Relaxed structures: amorphous Ta40Nb30Ti23Zr7 oxide

A learned potential made each cell by melting and quenching, and DFT then relaxed it at 0 K.

A cell of the glass, with its volume free (Nb9O68Ta11Ti7Zr2), relaxed in r2SCAN+rVV10:
97
Lattice="10.7668 0 0 0 10.7668 0 0 0 10.7668" pbc="T T T"
O 0.467 3.852 0.096
O 6.892 0.428 0.231
O 3.108 5.108 0.211
Ta 9.03 10.627 0.171
O 2.636 2.251 0.274
O 0.352 10.602 0.627
Ti 0.859 1.968 0.716
O 5.99 4.05 0.664
O 8.706 6.61 0.787
Ta 4.101 3.493 0.966
O 8.106 9.284 1.065
O 8.779 3.721 1.167
Ta 6.095 9.577 1.165
Zr 6.966 2.185 1.267
O 4.205 10.112 1.514
O 8.91 1.131 1.585
O 4.949 1.931 1.73
O 1.61 8.212 1.668
O 0.178 5.789 1.992
O 6.153 7.999 2.158
Ta 9.014 5.358 2.326
O 0.498 2.335 2.414
O 3.513 4.052 2.598
O 6.202 10.674 2.886
O 7.258 5.47 2.982
Nb 4.106 0.28 3.137
Ti 9.293 2.379 3.073
Ta 0.756 7.225 3.062
O 4.414 6.176 3.212
O 7.457 2.235 3.258
O 2.383 0.927 3.369
Ti 6.054 6.745 3.447
O 9.467 7.06 3.457
O 9.543 4.108 3.653
O 8.421 10.012 3.923
O 1.819 6.225 4.194
O 0.343 8.78 4.198
O 3.924 9.533 4.222
O 10 1.403 4.377
Ta 3.441 4.961 4.394
Ta 1.107 1.946 4.544
O 2.312 3.337 4.496
Ti 9.339 8.603 4.488
O 5.069 1.416 4.595
Nb 7.029 0.325 4.681
O 5.079 4.227 5.115
O 6.354 7.324 5.154
O 3.798 6.875 5.549
O 6.06 9.939 5.62
O 0.096 3.35 5.807
Ti 4.213 8.659 5.844
O 1.515 0.65 5.88
O 7.188 1.967 5.873
Ti 5.39 2.669 5.933
O 8.707 8.317 6.144
O 2.733 4.864 6.29
O 8.328 5.3 6.428
O 2.26 8.53 6.38
O 0.228 6.194 6.49
O 8.519 0.178 6.59
Nb 2.102 6.543 6.637
Nb 9.958 4.602 6.801
O 4.03 2.245 7.111
Zr 6.995 7.161 7.067
O 3.799 10.15 7.215
Ta 1.757 10.235 7.356
O 5.086 8.095 7.462
O 0.03 9.541 7.57
O 6.5 3.253 7.694
Ti 8.943 9.483 7.68
Ta 7.796 1.608 7.8
O 9.317 2.992 8.008
O 6.246 0.646 8.088
O 7.125 9.061 8.102
O 8.732 7.36 8.343
O 6.071 5.812 8.428
O 1.724 0.994 8.522
O 2.373 6.439 8.475
Nb 5.302 9.793 8.523
O 2.101 3.694 8.731
Nb 3.343 1.983 8.818
O 10.429 5.096 8.877
O 8.706 0.191 9.021
Nb 6.343 4.245 9.315
O 2.102 9.253 9.338
O 4.222 0.51 9.481
O 4.586 3.346 9.62
O 8.183 5.046 9.698
O 7.636 2.593 9.836
Nb 1.755 5.133 9.762
Ta 9.502 3.534 9.945
Ta 9.489 6.718 9.88
O 9.896 8.819 10.122
O 5.454 8.957 10.209
O 10.151 1.759 10.288
O 0.623 6.911 10.312
Nb 1.02 8.883 10.721

A cell of the glass, with its volume free (Nb9O73Ta13Ti7Zr2), relaxed in r2SCAN+rVV10:
104
Lattice="11.3327 0 0 0 11.3327 0 0 0 11.3327" pbc="T T T"
O 2.669 0.19 0.02
O 10.697 7.262 0.248
Ti 10.243 9.069 0.497
O 5.009 1.349 0.7
O 8.346 5.442 0.828
Ta 5.353 3.147 0.885
O 3.799 4.205 0.993
O 0.292 1.146 1.178
Nb 1.347 10.882 1.193
O 10.019 3.027 1.252
O 5.652 10.291 1.339
Ta 9.313 0.881 1.38
O 3.035 9.488 1.496
Zr 10.114 5.524 1.635
O 9.466 10.368 1.618
O 7.519 1.139 1.712
O 2.241 6.626 1.878
Nb 2.439 4.72 2.206
O 0.526 9.161 2.233
O 0.511 4.457 2.346
Ti 5.955 0.366 2.413
O 6.347 3.325 2.43
O 2.19 2.672 2.463
Ti 0.26 2.522 2.562
Ta 2.148 8.358 2.683
O 10.074 7.127 2.847
O 1.781 11.321 2.997
O 10.07 1.354 3.126
O 4.395 1.005 3.2
O 9.083 4.619 3.236
Ti 7.531 4.029 3.745
O 3.138 4.932 3.826
O 6.492 5.593 3.834
O 6.657 10.982 3.913
Ta 2.74 1.361 4.018
O 0.667 2.063 4.349
O 2.804 8.595 4.393
O 0.781 6.712 4.458
O 8.49 8.515 4.617
Nb 10.122 7.494 4.702
O 8.552 2.527 4.824
Nb 10.174 1.089 5.102
O 9.001 11.074 5.088
O 3.486 2.721 5.156
Ta 7.295 9.822 5.241
O 4.16 6.675 5.286
Nb 2.189 5.934 5.383
O 5.676 8.917 5.392
O 2.839 0.154 5.491
O 6.616 3.83 5.544
Nb 5.749 5.63 5.557
O 9.453 6.233 5.78
O 11.005 8.728 5.924
O 0.084 0.096 6.163
O 1.738 4.383 6.177
Zr 3.873 8.586 6.298
O 6.995 6.576 6.404
Nb 8.005 2.851 6.657
O 9.811 1.941 6.907
Ta 3.233 3.094 7.034
O 4.382 4.74 6.967
O 2.306 6.901 6.998
O 2.149 9.515 7.043
O 7.207 10.5 7.029
O 1.686 1.885 7.212
Ti 2.829 0.055 7.282
O 4.493 10.397 7.352
O 6.722 1.835 7.477
O 8.376 4.422 7.456
Ta 0.253 9.564 7.517
O 4.164 1.516 7.655
Ta 8.614 6.415 7.71
O 8.743 8.302 7.664
Ti 0.104 1.21 7.893
O 10.562 5.924 8.026
O 4.474 7.461 7.976
Ti 5.871 0.265 8.112
O 10.093 10.707 8.217
O 1.238 11.161 8.486
Ta 3.193 5.814 8.553
O 2.774 3.963 8.706
O 6.849 6.181 8.792
Ta 8.378 9.935 8.822
O 0.068 8.312 8.885
O 11.25 2.424 9.233
O 6.681 8.93 9.175
O 7.409 0.125 9.261
O 1.657 6.262 9.586
O 4.972 0.056 9.742
O 9.016 6.421 9.73
Ta 11.116 6.496 9.721
Nb 5.463 7.667 9.701
O 8.592 3.765 9.935
O 4.311 5.982 9.98
Ta 7.448 5.45 10.521
O 4.245 8.911 10.516
O 9.063 9.301 10.476
Nb 10.098 3.053 10.581
O 6.212 3.916 10.796
O 9.438 1.214 10.87
O 10.975 4.829 10.911
O 6.382 6.892 11.2
O 0.265 10.032 11.18
Ta 4.358 10.631 11.296

A cell of the glass, with its volume free (Nb9O68Ta11Ti7Zr2), relaxed in r2SCAN+rVV10:
97
Lattice="11.1054 0 0 0 11.1054 0 0 0 11.1054" pbc="T T T"
O 2.963 1.867 0.096
O 1.202 7.438 0.066
Ti 1.693 9.19 0.053
O 3.864 6.124 0.378
O 6.321 10.436 0.379
O 0.17 1.914 0.541
Nb 10.191 0.186 0.673
O 4.673 3.844 0.679
Ta 5.631 7.13 0.654
O 9.538 9.434 0.74
O 3.279 9.615 0.789
Zr 6.913 4.115 1.147
O 7.274 7.967 1.089
O 2.156 4.22 1.212
Nb 0.917 5.792 1.319
O 0.825 10.369 1.32
O 8.477 0.75 1.409
O 6.067 2.113 1.379
Ta 9.128 7.7 1.412
Nb 3.993 2.12 1.652
Ti 6.605 0.44 1.998
O 5.767 5.588 2.108
O 8.412 5.809 2.069
O 4.657 0.384 2.212
O 4.68 7.871 2.154
O 10.842 4.853 2.326
Ta 3.836 5.181 2.299
O 10.926 7.477 2.346
O 8.282 3.267 2.411
Ti 4.153 9.617 2.365
O 2.253 6.307 2.526
O 10.53 0.68 2.633
O 2.353 1.425 2.604
O 3.97 3.404 3.041
Nb 1.296 0.053 3.167
Ti 8.952 1.608 3.223
O 6.131 9.804 3.214
Ti 9.191 4.724 3.348
O 8.841 8.455 3.407
O 2.763 9.893 3.45
O 7.257 1.044 3.576
O 10.041 2.94 4.078
O 4.201 5.73 4.143
O 0.271 9.681 4.196
Ta 10.849 7.716 4.294
Nb 7.233 8.802 4.324
O 9.909 6.148 4.484
O 6.431 7.202 4.561
O 8.007 4.545 4.839
O 9.298 0.377 4.875
O 0.877 0.884 4.896
O 1.287 7.031 5.128
O 1.542 4.145 5.605
Zr 0.087 2.791 5.668
Ta 5.116 6.211 5.72
Nb 10.612 10.694 5.8
O 10.114 8.64 5.903
O 7.527 9.312 6.116
O 10.056 4.173 6.513
Nb 1.786 5.765 6.482
Ta 8.305 4.849 6.652
O 6.279 5.156 6.664
O 3.566 5.471 6.678
O 4.829 7.841 6.682
O 8.409 6.801 6.906
O 10.665 1.345 7.008
O 1.064 10.334 7.283
Ta 8.776 8.577 7.445
O 7.827 3.139 7.549
O 2.294 7.736 7.512
O 9.666 10.318 7.624
O 0.803 5.559 8.062
Ti 1.052 8.917 8.324
Ta 4.061 8.153 8.437
O 4.966 9.892 8.413
O 10.51 7.819 8.501
Ti 10.963 0.517 8.695
O 9.111 5.197 8.74
O 4.35 6.34 8.905
O 7.756 8.912 9.044
O 6.839 0.68 9.127
Nb 7.1 2.556 9.122
O 5.463 3.409 9.144
O 0.951 1.941 9.152
Ta 10.548 5.991 9.399
O 2.618 9.029 9.461
O 2.77 4.052 9.616
Nb 6.36 10.02 9.69
O 0.49 10.111 9.848
O 9.682 0.748 9.98
Ta 4.385 4.805 10.013
O 5.259 8.266 10.211
O 7.865 3.272 10.613
O 0.353 4.718 10.628
Ta 1.417 2.948 10.709
O 6.332 5.589 10.747
O 9.774 6.734 11.042

A cell of the glass, with its volume free (Nb9O73Ta13Ti7Zr2), relaxed in r2SCAN+rVV10:
104
Lattice="11.1828 0 0 0 11.1828 0 0 0 11.1828" pbc="T T T"
O 9.251 9.224 0.012
O 8.228 3.566 0.102
O 1.899 1.948 0.162
O 8.146 6.57 0.229
Ti 4.584 4.45 0.529
Ta 9.66 5.569 0.548
O 4.31 8.749 0.464
O 10.72 7.117 0.604
O 1.742 8.842 0.596
O 8.165 0.747 0.871
O 0.574 4.704 0.943
O 5.245 6.235 0.924
O 10.509 2.543 1.287
O 3.012 3.837 1.404
O 7.121 9.013 1.421
Nb 8.666 2.434 1.46
O 4.857 1.817 1.568
Ti 2.969 1.732 1.751
O 10.867 9.883 1.791
Zr 8.88 10.334 1.815
O 2.948 6.681 1.948
Nb 3.144 9.114 1.901
O 3.356 10.883 1.905
O 9.118 4.934 2.294
O 5.42 4.32 2.35
Ta 1.776 5.16 2.412
O 1.4 1.08 2.561
O 7.509 2.701 2.949
O 4.746 8.366 2.922
Zr 4.76 6.17 2.993
O 9.795 0.616 3.102
Ta 5.61 2.463 3.202
O 0.728 6.446 3.33
O 7.116 6.812 3.275
Ta 6.647 8.623 3.263
O 1.643 9.126 3.443
Ta 0.292 11.019 3.354
O 3.535 2.386 3.568
O 1.235 3.745 3.684
O 8.099 9.763 3.692
O 3.268 5.111 3.84
Ta 8.7 5.607 4.061
O 5.825 0.876 4.227
O 9.72 7.08 4.307
Ta 0.388 7.977 4.425
O 10.473 9.548 4.573
O 5.577 3.649 4.821
O 9.8 4.23 4.771
Nb 2.67 3.515 4.909
O 5.187 6.634 5.025
O 5.894 9.323 4.976
O 1.009 0.258 5.099
O 7.573 5.41 5.629
Ti 5.542 0.055 5.849
Ti 8.947 9.868 5.911
O 3.782 10.943 5.912
Ta 5.619 4.981 6.115
O 0.998 7.678 6.107
O 2.779 2.163 6.174
O 3.658 4.66 6.343
O 1.118 4.122 6.365
Ti 10.455 4.315 6.448
O 8.254 8.27 6.386
Ti 2.09 0.4 6.495
Nb 5.348 8.224 6.505
O 7.63 11.005 6.472
O 3.592 8.033 6.704
O 9.956 5.988 6.996
O 5.698 1.288 7.21
O 10.171 10.363 7.153
O 6.21 6.694 7.34
O 5.749 9.747 7.545
O 9.692 3.17 7.557
Nb 8.268 6.622 7.614
O 1.858 9.939 7.553
O 5.917 4.037 7.671
O 0.874 1.183 7.756
Nb 2.317 4.32 7.937
Nb 1.914 8.154 7.938
O 2.122 6.091 8.09
Nb 6.907 0.059 8.514
O 3.631 3.076 8.632
Ta 10.626 0.363 8.662
O 8.067 5.079 8.67
O 8.721 0.16 8.949
O 7.461 2.29 8.895
Ta 5.419 2.6 8.906
O 8.593 7.779 9.034
Ti 8.803 3.448 9.195
O 1.19 3.783 9.301
O 0.504 8.079 9.303
O 3.255 8.104 9.28
O 5.512 0.817 9.613
O 10.356 2.035 9.828
O 6.056 7.36 9.836
O 6.88 9.865 9.866
O 0.143 10.56 10.052
O 10.162 4.596 10.198
O 3.659 5.434 10.363
Ta 4.371 7.201 10.545
O 5.569 3.484 10.58
Ta 7.587 8.325 10.617
Ta 0.457 3.051 10.918
Nb 0.075 8.816 10.99

A cell of the glass, with its volume free (Nb9O73Ta13Ti7Zr2), relaxed in r2SCAN+rVV10:
104
Lattice="11.0535 0 0 0 11.0535 0 0 0 11.0535" pbc="T T T"
Ta 3.307 2.779 0.032
Ta 6.567 3.345 0.084
O 1.828 1.528 0.211
O 3.124 10.307 0.432
Ti 7.206 0.018 0.509
O 7.721 1.835 0.646
O 6.184 6.655 0.557
O 4.853 2.072 0.713
O 2.616 4.455 0.724
Ta 4.484 6.071 0.782
O 0.342 10.13 0.799
O 0.972 6.53 1.102
O 8.71 10.423 1.135
O 8.676 6.298 1.341
Ti 9.544 2.418 1.45
O 3.912 7.819 1.393
Ta 4.574 9.564 1.389
Nb 1.938 0.072 1.757
Ta 10.38 5.848 1.819
O 6.876 4.021 1.9
O 5.983 0.048 1.97
O 10.63 1.198 2.029
O 10.376 3.987 1.992
Nb 10.176 10.207 2.472
O 4.341 5.35 2.587
O 2.178 1.656 2.844
O 3.55 10.554 2.781
O 9.45 8.597 2.982
O 0.938 10.19 3.111
O 8.59 2.494 3.213
O 5.472 9.032 3.242
Ti 7.465 4.154 3.625
O 10.453 6.393 3.622
Nb 5.45 0.096 3.88
O 7.821 5.934 3.952
O 9.563 0.061 4.088
O 4.383 1.498 4.266
Nb 4.222 4.911 4.373
O 5.884 3.932 4.456
Ta 9.007 7.386 4.503
O 7.137 0.272 4.555
Ta 2.414 1.753 4.72
Ta 9.654 1.901 4.784
O 3.038 3.542 4.802
O 2.57 5.891 4.83
O 3.394 8.428 4.817
O 0.429 2.17 4.912
O 7.354 8.522 4.91
Nb 5.382 8.424 5.062
O 8.81 3.621 5.332
O 5.063 6.464 5.315
O 2.224 0.059 5.567
O 9.594 8.959 5.622
O 4.979 10.191 5.576
Ti 8.337 10.225 5.669
Ta 2.543 7.318 6.002
O 9.39 6.413 6.144
O 0.7 7.398 6.208
O 9.045 1.013 6.368
O 3.428 1.809 6.74
O 7.074 5.396 6.682
O 6.305 1.898 6.821
Ti 8.709 4.707 6.837
O 5.806 8.125 7.135
O 4.721 4.344 7.201
O 7.405 10.324 7.292
O 2.635 9.005 7.41
Ta 3.019 10.912 7.352
Ta 5.558 6.181 7.502
O 10.644 4.719 7.566
O 3.515 6.639 7.553
Nb 10.667 6.794 7.667
Nb 4.828 2.604 7.772
Zr 7.717 1.348 8.05
O 8.524 3.309 8.125
O 4.71 11.008 8.222
O 10.793 2.297 8.311
O 10.322 8.45 8.368
O 1.806 0.433 8.605
O 9.022 5.925 8.714
O 1.152 6.49 8.844
Nb 6.197 9.527 8.836
Ti 2.915 7.903 9.049
O 6.239 6.049 9.143
O 6.257 2.507 9.302
O 3.567 2.665 9.278
Ta 10.013 3.966 9.328
O 4.507 8.576 9.336
O 7.399 8.321 9.385
O 10.304 11.006 9.546
O 7.267 0.073 9.625
Ti 0.442 1.373 9.575
O 1.07 3.829 9.744
O 1.545 8.757 9.937
Nb 10.793 9.261 10.14
O 3.221 6.417 10.31
O 8.053 4.333 10.502
Zr 8.01 6.602 10.454
Ta 1.426 5.497 10.558
O 10.091 2.498 10.678
O 10.467 5.34 10.699
O 9.615 8.058 10.832
O 4.947 4.38 10.889
O 5.885 9.727 11.013

A cell of the glass, with its volume free (Nb9O70Ta11Ti7Zr3), relaxed in r2SCAN+rVV10:
100
Lattice="10.8866 0 0 0 10.8866 0 0 0 10.8866" pbc="T T T"
O 3.174 9.529 0.115
O 10.118 2.811 0.233
Ti 5.696 5.953 0.216
O 0.384 9.126 0.201
O 1.24 1.073 0.294
O 9.022 0.017 0.366
O 7.212 2.067 0.391
O 1.291 6.496 0.398
Nb 2.703 5.335 0.519
O 5.925 4.073 1.114
Nb 8.931 1.638 1.187
O 7.163 6.296 1.225
Nb 1.076 2.849 1.394
O 7.34 9.157 1.432
O 4.075 6.358 1.57
O 9.49 7.22 1.646
Ta 9.296 5.19 1.763
O 5.091 1.797 2
O 8.342 3.583 2.033
O 2.392 4.278 2.014
O 0.007 4.413 2.196
O 2.379 1.819 2.357
O 10.527 1.779 2.52
Ti 6.574 2.91 2.457
Ta 7.64 7.728 2.538
O 7.79 1.193 2.748
O 2.795 8.604 2.829
O 5.864 7.603 3.305
Nb 3.922 1.564 3.364
O 8.494 5.874 3.44
Ta 3.993 7.338 3.412
O 6.532 4.163 3.77
O 0.556 8.618 3.944
O 8.557 8.495 3.986
O 3.997 10.698 3.959
O 1.327 0.427 4.195
O 3.171 5.834 4.258
O 6.005 1.789 4.36
Ta 2.163 9.629 4.494
O 9.485 10.873 4.471
Ta 10.661 1.682 4.551
O 3.622 3.04 4.559
Nb 7.57 0.85 4.677
O 8.931 2.548 4.705
O 0.911 3.255 4.791
Nb 7.922 4.758 4.941
O 3.789 8.411 5.118
Ta 10.002 8.976 5.115
O 6.622 10.134 5.125
Ta 2.431 4.337 5.182
O 9.757 4.877 5.628
O 7.17 6.223 5.735
O 0.955 9.49 6.134
Nb 4.94 10.156 6.105
O 3.024 10.66 6.154
O 9.662 7.47 6.274
O 10.834 1.095 6.434
O 1.395 6.044 6.43
O 6.859 3.981 6.544
O 7.869 1.288 6.634
O 9.333 9.781 6.788
O 5.269 0.926 6.87
O 3.055 4.247 6.893
Ta 10.464 5.808 7.105
Ta 1.541 0.183 7.364
Ti 6.337 2.422 7.361
O 4.847 6.146 7.461
O 5.078 9.219 7.638
Ti 9.258 0.61 7.739
Ta 6.676 5.828 7.659
Ti 2.966 6.354 7.692
O 2.047 1.936 7.856
O 7.316 7.598 7.9
O 8.64 5.252 7.978
Ti 8.889 8.466 8.098
O 4.996 3.309 8.278
O 0.09 4.409 8.317
O 2.993 7.893 8.529
O 10.391 7.281 8.599
O 9.787 1.955 8.711
O 0.306 10.515 8.727
O 8.257 10.312 8.785
O 2.813 10.451 8.779
O 7.28 2.652 8.914
Zr 2.992 3.347 8.857
O 2.462 5.406 9.109
Zr 9.355 3.798 9.286
Ta 4.316 9.074 9.535
O 6.569 5.137 9.577
O 8.598 8.283 10.068
O 5.88 10.048 10.079
O 4.27 2.082 10.227
O 5.108 7.466 10.225
Nb 5.765 3.097 10.262
O 4.287 4.652 10.417
Nb 1.529 10.37 10.385
Ti 7.651 9.797 10.547
O 1.791 3.572 10.64
O 9.509 5.359 10.731
Zr 10.416 7.366 10.695
